Relaxed crystal structures

LaIr3Ge2 (P6/mmm), relaxed in r2SCAN:
{"group": "P6/mmm", "cell": {"a": 5.688, "c": 3.79}, "sites": [["La", "1a", 0, 0, 0], ["Ir", "3g", 0.5, 0, 0.5], ["Ge", "2c", "1/3", "2/3", 0]]}

LaRh3Be2 (P6/mmm), relaxed in r2SCAN:
{"group": "P6/mmm", "cell": {"a": 5.565, "c": 3.281}, "sites": [["La", "1a", 0, 0, 0], ["Rh", "3g", 0.5, 0, 0.5], ["Be", "2c", "1/3", "2/3", 0]]}

LaPt3Be2 (P6/mmm), relaxed in r2SCAN:
{"group": "P6/mmm", "cell": {"a": 5.523, "c": 3.551}, "sites": [["La", "1a", 0, 0, 0], ["Pt", "3g", 0.5, 0, 0.5], ["Be", "2c", "1/3", "2/3", 0]]}

LaIr3Pt2 (P6/mmm), relaxed in r2SCAN:
{"group": "P6/mmm", "cell": {"a": 5.363, "c": 4.35}, "sites": [["La", "1a", 0, 0, 0], ["Ir", "3g", 0.5, 0, 0.5], ["Pt", "2c", "1/3", "2/3", 0]]}
